Relaxed structures from a DFT study of these cases:
- the reaction C6H11* + H2 → C6H12 + H* at a full inhibitor layer of 3-hexyne (bound by hexyne + H* → C6H11*; 2.5 per nm²) on amorphous HfO2 with 6.7 OH per nm²
- the reaction C6H11O* + H2 → C6H12O + H* at a full inhibitor layer of 3-hexyne (bound by hexyne + H* → C6H11*; 2.5 per nm²) on amorphous HfO2 with 6.7 OH per nm²
- H2 adsorbed on a full inhibitor layer of 3-hexyne (bound by hexyne + H* → C6H11*; 2.5 per nm²) on amorphous HfO2 with 6.7 OH per nm²

They can include metastable forms and reference structures, such as a clean host or a free molecule. Learned potentials proposed many of the starting structures, and made any amorphous part.

A slab (C18H44Hf28O63), relaxed in r2SCAN+rVV10 with the first 49 atoms held:
153
Lattice="11.0452 0 0 -0.3012 10.8186 0 0 0 32.5" pbc="T T F"
H 3.936 6.808 6
O 4.147 7.473 6.655
H 0.503 1.544 7.021
H 2.618 3.776 7.005
O 1.034 0.885 7.479
O 1.971 3.436 7.627
H 6.892 8.544 7.691
O 1.544 9.102 7.869
O 9.528 8.735 8.066
Hf 3.057 7.979 8.209
H 4.377 10.627 8.22
O 2.018 6.307 8.3
O 4.565 9.685 8.312
O 6.901 8.257 8.61
Hf -0.088 9.996 8.559
O 10.165 4.413 8.75
Hf 2.333 1.742 8.914
O 4.261 1.958 8.916
Hf 1.026 4.792 8.981
H 6.879 6.044 8.958
O 9.872 0.572 9.287
O 6.962 5.309 9.578
O 7.571 2.533 9.751
Hf 8.725 8.243 9.782
O 1.72 0.124 9.932
Hf 5.617 9.168 10.042
O 1.548 3.061 10.13
Hf 8.717 4.309 10.109
O 3.958 7.954 10.117
Hf 5.618 2.347 10.356
O 9.403 6.454 10.389
O 10.53 9.066 10.431
O 5.564 0.263 10.567
Hf 8.797 1.012 10.78
O 7.66 9.826 10.836
O 0.983 5.385 10.872
O 5.046 4.194 10.951
O 6.887 7.56 10.973
O 9.74 2.813 11.216
Hf 6.206 5.764 11.69
O 1.466 8.172 11.661
Hf 0.733 10.249 11.7
Hf -0.152 6.857 11.828
Hf 0.517 3.438 11.92
O 7.726 4.499 11.956
O 4.279 2.079 12.061
O 6.846 1.814 12.203
Hf 3.387 7.977 12.179
O 5.192 9.052 12.168
O 9.962 0.173 12.264
O 0.991 1.488 12.343
O 4.177 6.122 12.348
Hf 5.177 0.303 12.634
O 10.292 5.047 12.604
O 2.786 10.18 12.554
Hf 7.391 8.701 12.747
Hf 4.035 3.959 12.806
O 9.415 8.104 12.795
O 2.073 3.964 13.145
O 6.769 6.894 13.474
O 6.709 10.467 13.487
Hf 7.49 3.152 13.585
O 5.807 4.324 13.575
O 0.45 9.913 13.735
O 0.392 6.883 13.934
Hf 10.789 1.07 13.99
O -0.067 3.165 14.213
O 8.864 1.754 14.273
O 2.992 8.102 14.258
O 4.471 0.071 14.52
Hf 10.229 5.169 14.591
O 8.276 4.725 14.833
H 5.733 4.973 14.833
Hf 10.15 8.618 14.751
O 7.945 8.78 14.843
Hf 2.262 10.082 14.755
O 6.524 1.907 14.978
O 3.891 2.861 14.959
Hf 7.906 0.17 15.146
O 1.569 1.242 15.062
Hf 1.846 3.349 15.119
O 3.157 5.219 15.103
Hf 7.44 6.7 15.392
Hf 1.897 6.825 15.419
O 9.622 10.545 15.396
O 9.476 6.853 15.625
O 0.738 5.049 15.837
O 5.802 5.416 15.768
O 0.981 8.644 15.889
Hf 4.881 1.42 15.971
O 6.563 0.139 16.733
O 3.132 10.755 16.68
Hf 4.201 4.762 16.819
H 8.986 2.993 16.941
O 6.846 7.589 17.059
O 2.463 3.453 17.186
O 3.01 6.517 17.234
H 1.157 1.248 17.332
H 7.155 4.443 17.263
H 6.124 10.194 17.337
H 2.841 0.123 17.419
O 5.05 2.885 17.471
H 9.301 8.652 17.581
H 4.702 8.709 17.809
C 9.098 2.843 18.021
H 5.837 3.038 18.029
H 3.208 7.045 18.013
H 10.139 2.586 18.216
C 6.658 8.151 18.247
C 1.371 1.681 18.309
H 8.465 1.994 18.299
C 2.042 2.844 18.339
C 7.313 4.536 18.333
H 9.412 4.896 18.547
O 5.121 5.392 18.527
H 8.671 10.045 18.472
C 5.482 8.738 18.569
C 8.994 9.005 18.566
H 1.112 9.776 18.72
C 8.676 4.109 18.771
H 1.187 5.348 18.847
H 4.76 0.482 19.113
C 6.303 5.06 19.068
C 7.877 8.123 19.126
H 8.227 7.088 19.173
H 9.873 8.977 19.211
H 10.828 0.753 19.377
C 0.861 0.917 19.491
H 3.329 4.094 19.46
H 6.439 0.466 19.646
C 2.334 3.65 19.564
C 1.243 10.371 19.629
C 1.296 4.759 19.76
H 2.314 10.495 19.805
C 5.439 0.086 19.872
H 8.727 3.939 19.851
C 5.127 9.371 19.883
H 0.32 4.332 20
H 7.629 8.436 20.141
H 4.125 9.034 20.174
H 0.985 1.487 20.414
H 2.371 3.005 20.444
H 0.829 9.799 20.463
C 6.387 5.293 20.552
H 1.588 5.429 20.571
H 5.796 9.019 20.671
H 5.129 0.492 20.838
H 7.427 5.439 20.849
H 5.853 6.224 20.765
H 4.733 3.99 21.093
H 6.314 3.212 21.162
C 5.779 4.144 21.358
H 5.829 4.346 22.43

A slab (C18H46Hf28O63), relaxed in r2SCAN+rVV10 with the first 49 atoms held:
155
Lattice="11.0452 0 0 -0.3012 10.8186 0 0 0 32.5" pbc="T T F"
H 3.936 6.808 6
O 4.147 7.473 6.655
H 0.503 1.544 7.021
H 2.618 3.776 7.005
O 1.034 0.885 7.479
O 1.971 3.436 7.627
H 6.892 8.544 7.691
O 1.544 9.102 7.869
O 9.528 8.735 8.066
Hf 3.057 7.979 8.209
H 4.377 10.627 8.22
O 2.018 6.307 8.3
O 4.565 9.685 8.312
O 6.901 8.257 8.61
Hf -0.088 9.996 8.559
O 10.165 4.413 8.75
Hf 2.333 1.742 8.914
O 4.261 1.958 8.916
Hf 1.026 4.792 8.981
H 6.879 6.044 8.958
O 9.872 0.572 9.287
O 6.962 5.309 9.578
O 7.571 2.533 9.751
Hf 8.725 8.243 9.782
O 1.72 0.124 9.932
Hf 5.617 9.168 10.042
O 1.548 3.061 10.13
Hf 8.717 4.309 10.109
O 3.958 7.954 10.117
Hf 5.618 2.347 10.356
O 9.403 6.454 10.389
O 10.53 9.066 10.431
O 5.564 0.263 10.567
Hf 8.797 1.012 10.78
O 7.66 9.826 10.836
O 0.983 5.385 10.872
O 5.046 4.194 10.951
O 6.887 7.56 10.973
O 9.74 2.813 11.216
Hf 6.206 5.764 11.69
O 1.466 8.172 11.661
Hf 0.733 10.249 11.7
Hf -0.152 6.857 11.828
Hf 0.517 3.438 11.92
O 7.726 4.499 11.956
O 4.279 2.079 12.061
O 6.846 1.814 12.203
Hf 3.387 7.977 12.179
O 5.192 9.052 12.168
O 9.964 0.168 12.259
O 0.988 1.487 12.337
O 4.176 6.119 12.346
Hf 5.176 0.302 12.636
O 10.292 5.045 12.601
O 2.786 10.182 12.553
Hf 4.038 3.966 12.806
O 9.41 8.103 12.796
Hf 7.387 8.699 12.751
O 2.077 3.947 13.146
O 6.763 6.89 13.478
O 6.71 10.466 13.49
Hf 7.491 3.146 13.588
O 5.806 4.314 13.587
O 0.448 9.911 13.732
O 0.393 6.882 13.927
Hf 10.785 1.067 13.979
O -0.069 3.161 14.214
O 8.864 1.744 14.26
O 2.998 8.105 14.256
O 4.468 0.062 14.526
Hf 10.234 5.167 14.587
Hf 10.149 8.615 14.749
O 8.281 4.72 14.826
Hf 2.253 10.086 14.757
H 5.764 4.932 14.874
O 7.938 8.774 14.853
O 1.567 1.244 15.047
O 6.529 1.895 14.986
O 3.895 2.866 15.003
Hf 1.845 3.347 15.119
O 3.168 5.212 15.084
Hf 7.905 0.167 15.153
Hf 7.445 6.683 15.39
Hf 1.904 6.823 15.41
O 9.625 10.541 15.392
O 9.479 6.849 15.613
O 0.753 5.049 15.82
O 5.838 5.37 15.81
O 0.981 8.64 15.882
Hf 4.883 1.402 15.981
O 6.527 0.089 16.718
O 3.077 10.799 16.689
Hf 4.194 4.73 16.804
O 6.884 7.533 17.089
H 0.767 1.484 17.244
H 9.15 1.679 17.17
O 2.449 3.45 17.214
O 3.015 6.513 17.203
H 6.079 10.134 17.307
H 2.734 0.234 17.365
H 8.441 1.689 17.411
H 9.542 4.115 17.428
O 5.075 2.864 17.472
H 7.174 4.386 17.599
H 9.347 8.311 17.697
H 4.676 8.617 17.702
H 3.229 7.018 17.993
H 5.797 3.016 18.11
C 1.116 1.781 18.232
H 9.642 5.716 18.154
C 6.619 8.118 18.25
C 2.017 2.774 18.321
H 8.759 9.869 18.3
C 9.655 4.646 18.378
C 5.413 8.679 18.501
O 4.984 5.363 18.565
C 8.999 8.841 18.585
C 7.193 4.533 18.677
H 0.978 9.869 18.692
H 10.636 4.386 18.772
H 4.696 0.444 19.036
H 10.572 0.773 19.219
C 7.788 8.135 19.194
C 8.518 4.257 19.322
C 6.094 5.076 19.255
H 1.99 5.31 19.296
H 9.825 8.872 19.295
C 0.586 0.992 19.392
H 3.697 3.375 19.433
H 8.056 7.096 19.413
H 8.624 3.192 19.575
C 2.626 3.254 19.605
C 1.038 10.491 19.59
H 6.345 0.374 19.659
C 5.324 0.016 19.821
C 4.971 9.303 19.794
H 2.094 10.686 19.797
H 3.938 8.99 19.993
C 2.038 4.576 20.102
H 7.51 8.61 20.135
H 0.624 1.579 20.314
H 8.613 4.794 20.272
H 2.521 2.484 20.371
H 0.632 9.915 20.426
H 1.026 4.433 20.486
H 5.56 8.912 20.627
C 6.006 5.395 20.726
H 4.973 0.409 20.779
H 2.652 4.992 20.903
H 5.196 6.115 20.856
H 6.928 5.883 21.055
H 4.838 3.654 21.312
H 6.58 3.44 21.476
C 5.765 4.157 21.592
H 5.696 4.425 22.649

A slab (C18H46Hf28O63), relaxed in r2SCAN+rVV10 with the first 49 atoms held:
155
Lattice="11.0452 0 0 -0.3012 10.8186 0 0 0 32.5" pbc="T T F"
H 3.936 6.808 6
O 4.147 7.473 6.655
H 0.503 1.544 7.021
H 2.618 3.776 7.005
O 1.034 0.885 7.479
O 1.971 3.436 7.627
H 6.892 8.544 7.691
O 1.544 9.102 7.869
O 9.528 8.735 8.066
Hf 3.057 7.979 8.209
H 4.377 10.627 8.22
O 2.018 6.307 8.3
O 4.565 9.685 8.312
O 6.901 8.257 8.61
Hf -0.088 9.996 8.559
O 10.165 4.413 8.75
Hf 2.333 1.742 8.914
O 4.261 1.958 8.916
Hf 1.026 4.792 8.981
H 6.879 6.044 8.958
O 9.872 0.572 9.287
O 6.962 5.309 9.578
O 7.571 2.533 9.751
Hf 8.725 8.243 9.782
O 1.72 0.124 9.932
Hf 5.617 9.168 10.042
O 1.548 3.061 10.13
Hf 8.717 4.309 10.109
O 3.958 7.954 10.117
Hf 5.618 2.347 10.356
O 9.403 6.454 10.389
O 10.53 9.066 10.431
O 5.564 0.263 10.567
Hf 8.797 1.012 10.78
O 7.66 9.826 10.836
O 0.983 5.385 10.872
O 5.046 4.194 10.951
O 6.887 7.56 10.973
O 9.74 2.813 11.216
Hf 6.206 5.764 11.69
O 1.466 8.172 11.661
Hf 0.733 10.249 11.7
Hf -0.152 6.857 11.828
Hf 0.517 3.438 11.92
O 7.726 4.499 11.956
O 4.279 2.079 12.061
O 6.846 1.814 12.203
Hf 3.387 7.977 12.179
O 5.192 9.052 12.168
O 9.971 0.165 12.253
O 0.992 1.487 12.335
O 4.177 6.12 12.346
Hf 5.173 0.301 12.635
O 10.292 5.045 12.601
O 2.789 10.18 12.555
Hf 4.04 3.967 12.805
O 9.41 8.102 12.796
Hf 7.387 8.7 12.753
O 2.079 3.952 13.142
O 6.764 6.891 13.481
O 6.704 10.465 13.496
Hf 7.492 3.147 13.586
O 5.808 4.317 13.586
O 0.449 9.909 13.732
O 0.391 6.883 13.93
Hf 10.787 1.065 13.975
O 8.863 1.737 14.234
O -0.07 3.16 14.208
O 2.998 8.104 14.257
O 4.467 0.08 14.527
Hf 10.23 5.166 14.587
O 8.282 4.714 14.835
Hf 10.149 8.614 14.751
Hf 2.257 10.087 14.755
H 5.766 4.922 14.88
O 7.943 8.777 14.852
O 1.574 1.241 15.041
O 6.54 1.911 15.004
O 3.903 2.875 15.013
Hf 1.845 3.346 15.112
O 3.168 5.218 15.085
Hf 7.91 0.171 15.152
Hf 7.44 6.682 15.395
Hf 1.903 6.822 15.411
O 9.628 10.545 15.393
O 9.474 6.847 15.62
O 0.744 5.046 15.823
O 5.841 5.356 15.817
O 0.982 8.641 15.884
Hf 4.889 1.408 15.99
O 6.544 0.107 16.726
O 3.096 10.782 16.687
Hf 4.191 4.728 16.811
H 8.615 2.089 17.12
O 6.849 7.553 17.071
H 0.958 1.329 17.228
H 9.268 1.725 17.153
O 2.431 3.45 17.181
O 3.003 6.5 17.214
H 6.09 10.151 17.313
H 2.775 0.176 17.395
O 5.031 2.856 17.509
H 7.2 4.313 17.622
H 9.297 8.462 17.632
H 4.648 8.633 17.71
H 3.2 6.998 18.013
C 1.148 1.752 18.214
H 5.737 2.991 18.165
C 6.6 8.143 18.234
C 1.916 2.851 18.296
H 8.666 9.975 18.305
C 5.395 8.701 18.498
C 8.953 8.947 18.546
O 5.016 5.379 18.554
H 9.304 4.104 18.669
C 7.222 4.522 18.69
H 0.997 9.869 18.746
H 1.272 5.394 18.901
H 4.635 0.454 19.029
H 10.566 0.778 19.181
C 6.132 5.111 19.241
C 7.784 8.175 19.156
H 9.796 8.984 19.235
H 8.095 7.141 19.336
C 0.574 1.005 19.378
C 8.504 4.202 19.41
H 3.29 3.922 19.481
H 6.298 0.421 19.616
H 8.197 2.061 19.617
C 2.257 3.574 19.56
C 1.022 10.511 19.633
C 5.289 0.045 19.803
C 1.323 4.765 19.792
C 4.967 9.331 19.793
H 2.068 10.713 19.878
H 0.311 4.419 20.013
H 3.946 8.998 20.02
H 8.809 5.031 20.059
H 7.51 8.611 20.117
C 8.438 2.922 20.246
H 0.587 1.616 20.283
H 2.223 2.894 20.412
H 0.583 9.951 20.463
H 1.665 5.377 20.63
H 5.584 8.968 20.618
H 9.389 2.717 20.745
C 6.077 5.554 20.677
H 5.866 6.629 20.672
H 4.951 0.439 20.764
H 7.66 2.998 21.009
H 4.008 5.083 21.122
H 7.052 5.417 21.145
H 5.127 3.76 21.463
C 5.002 4.845 21.499
H 5.048 5.157 22.544

A slab (C18H44Hf28O63), relaxed in r2SCAN+rVV10 with the first 49 atoms held:
153
Lattice="11.0452 0 0 -0.3012 10.8186 0 0 0 32.5" pbc="T T F"
H 3.936 6.808 6
O 4.147 7.473 6.655
H 0.503 1.544 7.021
H 2.618 3.776 7.005
O 1.034 0.885 7.479
O 1.971 3.436 7.627
H 6.892 8.544 7.691
O 1.544 9.102 7.869
O 9.528 8.735 8.066
Hf 3.057 7.979 8.209
H 4.377 10.627 8.22
O 2.018 6.307 8.3
O 4.565 9.685 8.312
O 6.901 8.257 8.61
Hf -0.088 9.996 8.559
O 10.165 4.413 8.75
Hf 2.333 1.742 8.914
O 4.261 1.958 8.916
Hf 1.026 4.792 8.981
H 6.879 6.044 8.958
O 9.872 0.572 9.287
O 6.962 5.309 9.578
O 7.571 2.533 9.751
Hf 8.725 8.243 9.782
O 1.72 0.124 9.932
Hf 5.617 9.168 10.042
O 1.548 3.061 10.13
Hf 8.717 4.309 10.109
O 3.958 7.954 10.117
Hf 5.618 2.347 10.356
O 9.403 6.454 10.389
O 10.53 9.066 10.431
O 5.564 0.263 10.567
Hf 8.797 1.012 10.78
O 7.66 9.826 10.836
O 0.983 5.385 10.872
O 5.046 4.194 10.951
O 6.887 7.56 10.973
O 9.74 2.813 11.216
Hf 6.206 5.764 11.69
O 1.466 8.172 11.661
Hf 0.733 10.249 11.7
Hf -0.152 6.857 11.828
Hf 0.517 3.438 11.92
O 7.726 4.499 11.956
O 4.279 2.079 12.061
O 6.846 1.814 12.203
Hf 3.387 7.977 12.179
O 5.192 9.052 12.168
O 9.954 0.161 12.26
O 0.976 1.475 12.332
O 4.171 6.112 12.333
Hf 5.161 0.303 12.64
O 10.29 5.037 12.584
O 2.794 10.181 12.55
Hf 4.028 4.002 12.778
O 9.401 8.096 12.8
Hf 7.377 8.684 12.76
O 2.088 3.859 13.162
O 6.752 6.867 13.477
O 6.693 10.45 13.505
Hf 7.473 3.125 13.606
O 5.775 4.26 13.621
O 0.446 9.899 13.725
O 0.406 6.872 13.898
Hf 10.777 1.057 13.976
O -0.082 3.147 14.208
O 3.03 8.115 14.237
O 8.85 1.722 14.263
O 4.433 0.148 14.533
Hf 10.239 5.147 14.564
Hf 10.161 8.595 14.749
O 8.285 4.702 14.825
Hf 2.25 10.095 14.753
H 5.756 4.918 14.939
O 7.917 8.739 14.874
O 1.569 1.215 15.046
O 6.534 1.866 15.04
O 3.197 5.189 15.011
Hf 7.901 0.141 15.161
Hf 1.836 3.325 15.156
O 3.886 2.879 15.285
Hf 7.464 6.648 15.397
Hf 1.946 6.804 15.357
O 9.619 10.513 15.38
O 9.501 6.821 15.594
O 0.771 5.054 15.772
O 5.846 5.357 15.862
O 0.992 8.614 15.858
Hf 4.924 1.35 16.085
O 3.106 10.704 16.698
O 6.556 0.009 16.761
Hf 4.173 4.644 16.795
H 9.203 1.338 17.11
O 3.051 6.509 17.117
H 8.853 3.066 17.226
O 7.079 7.36 17.2
H 0.678 1.661 17.275
O 2.353 3.544 17.266
H 6.156 10.047 17.351
H 2.538 10.734 17.473
O 5.094 2.824 17.567
H 9.595 8.211 17.673
C 9.001 2.154 17.812
H 0.403 6.283 17.888
H 4.868 8.374 17.939
C 0.429 2.447 17.99
H 3.16 6.909 17.984
C 1.27 3.49 18.096
H 8.986 9.783 18.226
H 8.074 1.927 18.343
C 6.874 8 18.345
H 5.635 2.986 18.362
H 10.166 5.246 18.48
C 9.263 8.774 18.547
O 4.667 5.253 18.679
C 0.088 5.684 18.739
C 5.674 8.542 18.653
C 10.203 2.266 18.754
H 7.167 4.631 18.778
C 1.118 4.607 19.095
H 4.68 0.175 19.185
H 2.099 5.068 19.231
C 8.091 8.065 19.225
H 10.116 8.859 19.223
H 10.256 1.348 19.354
H 3.256 9.654 19.436
H 10.047 3.088 19.456
H 8.377 7.033 19.459
H -0.059 6.355 19.589
C 6.617 4.39 19.688
C 5.31 4.735 19.729
C 4.137 10.157 19.845
H 3.267 2.952 19.923
C 5.309 9.187 19.961
H 0.847 4.165 20.058
H 7.849 8.548 20.172
H 6.165 9.718 20.385
H 7.924 2.906 20.491
H 9.129 5.097 20.682
H 5.045 8.412 20.695
C 7.39 3.802 20.83
H 3.865 10.569 20.818
C 3.768 3.118 20.879
C 4.422 4.502 20.925
H 3.655 5.28 20.92
H 4.522 2.337 20.994
C 8.408 4.771 21.434
H 6.71 3.457 21.611
H 3.031 2.999 21.676
H 7.91 5.665 21.818
H 4.985 4.615 21.854
H 8.964 4.307 22.253

A slab (C12H34Hf28O62), relaxed in r2SCAN+rVV10 with the first 49 atoms held:
136
Lattice="11.0452 0 0 -0.3012 10.8186 0 0 0 32.5" pbc="T T F"
H 3.936 6.808 6
O 4.147 7.473 6.655
H 0.503 1.544 7.021
H 2.618 3.776 7.005
O 1.034 0.885 7.479
O 1.971 3.436 7.627
H 6.892 8.544 7.691
O 1.544 9.102 7.869
O 9.528 8.735 8.066
Hf 3.057 7.979 8.209
H 4.377 10.627 8.22
O 2.018 6.307 8.3
O 4.565 9.685 8.312
O 6.901 8.257 8.61
Hf -0.088 9.996 8.559
O 10.165 4.413 8.75
Hf 2.333 1.742 8.914
O 4.261 1.958 8.916
Hf 1.026 4.792 8.981
H 6.879 6.044 8.958
O 9.872 0.572 9.287
O 6.962 5.309 9.578
O 7.571 2.533 9.751
Hf 8.725 8.243 9.782
O 1.72 0.124 9.932
Hf 5.617 9.168 10.042
O 1.548 3.061 10.13
Hf 8.717 4.309 10.109
O 3.958 7.954 10.117
Hf 5.618 2.347 10.356
O 9.403 6.454 10.389
O 10.53 9.066 10.431
O 5.564 0.263 10.567
Hf 8.797 1.012 10.78
O 7.66 9.826 10.836
O 0.983 5.385 10.872
O 5.046 4.194 10.951
O 6.887 7.56 10.973
O 9.74 2.813 11.216
Hf 6.206 5.764 11.69
O 1.466 8.172 11.661
Hf 0.733 10.249 11.7
Hf -0.152 6.857 11.828
Hf 0.517 3.438 11.92
O 7.726 4.499 11.956
O 4.279 2.079 12.061
O 6.846 1.814 12.203
Hf 3.387 7.977 12.179
O 5.192 9.052 12.168
O 9.958 0.157 12.257
O 0.976 1.475 12.332
O 4.172 6.11 12.333
O 2.796 10.18 12.549
Hf 5.155 0.301 12.637
O 10.295 5.038 12.592
Hf 7.381 8.696 12.749
Hf 4.033 4.003 12.786
O 9.4 8.088 12.797
O 2.091 3.856 13.162
O 6.727 6.883 13.468
O 6.693 10.455 13.499
Hf 7.477 3.123 13.612
O 5.778 4.254 13.637
O 0.451 9.897 13.725
O 0.395 6.879 13.907
Hf 10.784 1.056 13.977
O 8.856 1.714 14.248
O -0.078 3.148 14.215
O 3.031 8.114 14.233
O 4.43 0.158 14.531
Hf 10.238 5.148 14.573
O 8.292 4.682 14.82
Hf 10.17 8.588 14.753
Hf 2.252 10.095 14.755
O 7.928 8.743 14.855
O 1.577 1.212 15.048
H 5.795 4.903 14.98
O 3.209 5.181 15.011
O 6.563 1.86 15.085
Hf 7.911 0.134 15.152
Hf 1.842 3.326 15.159
O 3.892 2.868 15.291
Hf 7.458 6.671 15.35
Hf 1.959 6.802 15.36
O 9.629 10.507 15.382
O 9.476 6.826 15.621
O 0.78 5.061 15.769
O 5.881 5.358 15.895
O 0.998 8.612 15.858
Hf 4.926 1.344 16.093
O 3.116 10.693 16.711
O 6.222 10.717 16.715
Hf 4.185 4.641 16.803
H 6.824 7.513 16.924
H 8.829 2.95 17.111
O 3.079 6.517 17.107
H 6.079 9.821 17.052
H 9.185 1.215 17.19
H 0.648 1.692 17.258
O 2.356 3.548 17.264
H 2.531 10.726 17.473
O 5.106 2.816 17.569
C 8.977 2.107 17.792
H 0.438 6.327 17.886
C 0.402 2.487 17.963
H 3.207 6.947 17.955
C 1.261 3.514 18.083
H 8.05 1.939 18.343
H 5.636 2.984 18.373
H 10.182 5.301 18.452
C 10.171 2.329 18.726
O 4.644 5.225 18.699
C 0.106 5.723 18.727
H 7.147 4.659 18.797
C 1.118 4.63 19.083
H 2.105 5.076 19.228
H 10.243 1.466 19.4
H 9.986 3.2 19.357
H -0.044 6.387 19.581
C 6.601 4.374 19.697
C 5.287 4.686 19.742
H 3.229 2.901 19.857
H 0.834 4.187 20.042
H 7.967 2.934 20.48
H 9.048 5.212 20.649
C 3.74 3.019 20.815
C 7.402 3.806 20.828
H 4.493 2.231 20.887
C 4.396 4.398 20.923
H 3.628 5.175 20.951
C 8.383 4.819 21.422
H 3.009 2.864 21.611
H 6.743 3.431 21.615
H 4.957 4.469 21.856
H 7.847 5.668 21.851
H 9 4.369 22.203

A molecule (C6H12O), relaxed in r2SCAN+rVV10:
19
C6H12O
O -0.519 -1.382 -0.895
H -0.263 0.866 1.559
C 2.126 -1.779 0.311
C 0.805 -1.562 1.049
C -0.165 -0.744 0.265
C -0.631 0.457 0.625
C -1.573 1.299 -0.178
C -0.861 2.372 -1.007
H 1.96 -2.284 -0.641
H 2.806 -2.39 0.906
H 2.614 -0.825 0.107
H 0.978 -1.069 2.007
H 0.346 -2.534 1.262
H -2.19 0.679 -0.842
H -2.289 1.782 0.494
H -0.279 3.03 -0.359
H -1.571 2.986 -1.564
H -0.167 1.917 -1.716
H -1.127 -0.819 -1.383

A slab (C18H46Hf28O63), relaxed in r2SCAN+rVV10 with the first 49 atoms held:
155
Lattice="11.0452 0 0 -0.3012 10.8186 0 0 0 32.5" pbc="T T F"
H 3.936 6.808 6
O 4.147 7.473 6.655
H 0.503 1.544 7.021
H 2.618 3.776 7.005
O 1.034 0.885 7.479
O 1.971 3.436 7.627
H 6.892 8.544 7.691
O 1.544 9.102 7.869
O 9.528 8.735 8.066
Hf 3.057 7.979 8.209
H 4.377 10.627 8.22
O 2.018 6.307 8.3
O 4.565 9.685 8.312
O 6.901 8.257 8.61
Hf -0.088 9.996 8.559
O 10.165 4.413 8.75
Hf 2.333 1.742 8.914
O 4.261 1.958 8.916
Hf 1.026 4.792 8.981
H 6.879 6.044 8.958
O 9.872 0.572 9.287
O 6.962 5.309 9.578
O 7.571 2.533 9.751
Hf 8.725 8.243 9.782
O 1.72 0.124 9.932
Hf 5.617 9.168 10.042
O 1.548 3.061 10.13
Hf 8.717 4.309 10.109
O 3.958 7.954 10.117
Hf 5.618 2.347 10.356
O 9.403 6.454 10.389
O 10.53 9.066 10.431
O 5.564 0.263 10.567
Hf 8.797 1.012 10.78
O 7.66 9.826 10.836
O 0.983 5.385 10.872
O 5.046 4.194 10.951
O 6.887 7.56 10.973
O 9.74 2.813 11.216
Hf 6.206 5.764 11.69
O 1.466 8.172 11.661
Hf 0.733 10.249 11.7
Hf -0.152 6.857 11.828
Hf 0.517 3.438 11.92
O 7.726 4.499 11.956
O 4.279 2.079 12.061
O 6.846 1.814 12.203
Hf 3.387 7.977 12.179
O 5.192 9.052 12.168
O 9.964 0.168 12.258
O 0.988 1.487 12.337
O 4.176 6.119 12.346
Hf 5.175 0.302 12.635
O 10.293 5.044 12.601
O 2.787 10.181 12.553
Hf 4.038 3.967 12.805
O 9.41 8.103 12.795
Hf 7.387 8.698 12.751
O 2.077 3.942 13.146
O 6.763 6.889 13.478
O 6.709 10.466 13.491
Hf 7.491 3.145 13.588
O 5.805 4.312 13.588
O 0.448 9.911 13.732
O 0.393 6.882 13.926
Hf 10.786 1.067 13.979
O -0.07 3.161 14.215
O 8.864 1.743 14.258
O 2.999 8.105 14.256
O 4.467 0.065 14.525
Hf 10.234 5.166 14.587
Hf 10.15 8.614 14.749
O 8.282 4.719 14.825
Hf 2.254 10.086 14.756
H 5.765 4.93 14.873
O 7.939 8.774 14.852
O 1.568 1.244 15.048
O 6.531 1.895 14.989
O 3.897 2.869 15.016
Hf 1.845 3.347 15.12
O 3.168 5.212 15.079
Hf 7.906 0.166 15.153
Hf 7.445 6.682 15.391
Hf 1.906 6.822 15.41
O 9.626 10.54 15.392
O 9.479 6.848 15.613
O 0.754 5.049 15.82
O 5.839 5.369 15.809
O 0.981 8.639 15.881
Hf 4.885 1.399 15.984
O 6.529 0.086 16.719
O 3.078 10.795 16.689
Hf 4.194 4.723 16.801
O 6.885 7.532 17.088
H 0.768 1.482 17.247
H 9.153 1.671 17.17
O 2.446 3.452 17.216
O 3.017 6.509 17.201
H 6.082 10.131 17.308
H 2.736 0.227 17.366
H 8.443 1.692 17.406
H 9.545 4.11 17.43
O 5.074 2.859 17.477
H 7.175 4.379 17.598
H 9.348 8.317 17.693
H 4.677 8.615 17.704
H 3.234 7.012 17.991
H 5.793 3.012 18.118
C 1.116 1.78 18.235
H 9.643 5.712 18.152
C 2.015 2.775 18.324
C 6.622 8.116 18.25
H 8.758 9.872 18.301
C 9.656 4.643 18.379
C 5.416 8.677 18.502
O 4.985 5.359 18.559
C 9 8.844 18.583
C 7.194 4.53 18.676
H 0.98 9.868 18.694
H 10.637 4.384 18.775
H 4.699 0.442 19.039
H 10.574 0.772 19.222
C 7.792 8.134 19.192
C 8.518 4.255 19.322
C 6.095 5.075 19.251
H 1.991 5.312 19.298
H 9.828 8.874 19.291
C 0.587 0.991 19.395
H 3.696 3.377 19.435
H 8.062 7.095 19.408
H 8.624 3.19 19.575
C 2.625 3.255 19.607
C 1.039 10.49 19.593
H 6.349 0.372 19.659
C 5.329 0.014 19.822
C 4.975 9.301 19.796
H 2.095 10.684 19.801
H 3.943 8.989 19.997
C 2.037 4.578 20.104
H 7.515 8.607 20.135
H 0.626 1.578 20.317
H 8.612 4.792 20.272
H 2.52 2.486 20.374
H 0.632 9.913 20.427
H 1.026 4.436 20.488
H 5.566 8.91 20.628
C 6.007 5.399 20.721
H 4.979 0.407 20.781
H 5.197 6.121 20.848
H 2.652 4.993 20.905
H 6.929 5.888 21.048
H 4.837 3.662 21.313
H 6.578 3.446 21.479
C 5.764 4.165 21.592
H 5.695 4.437 22.647
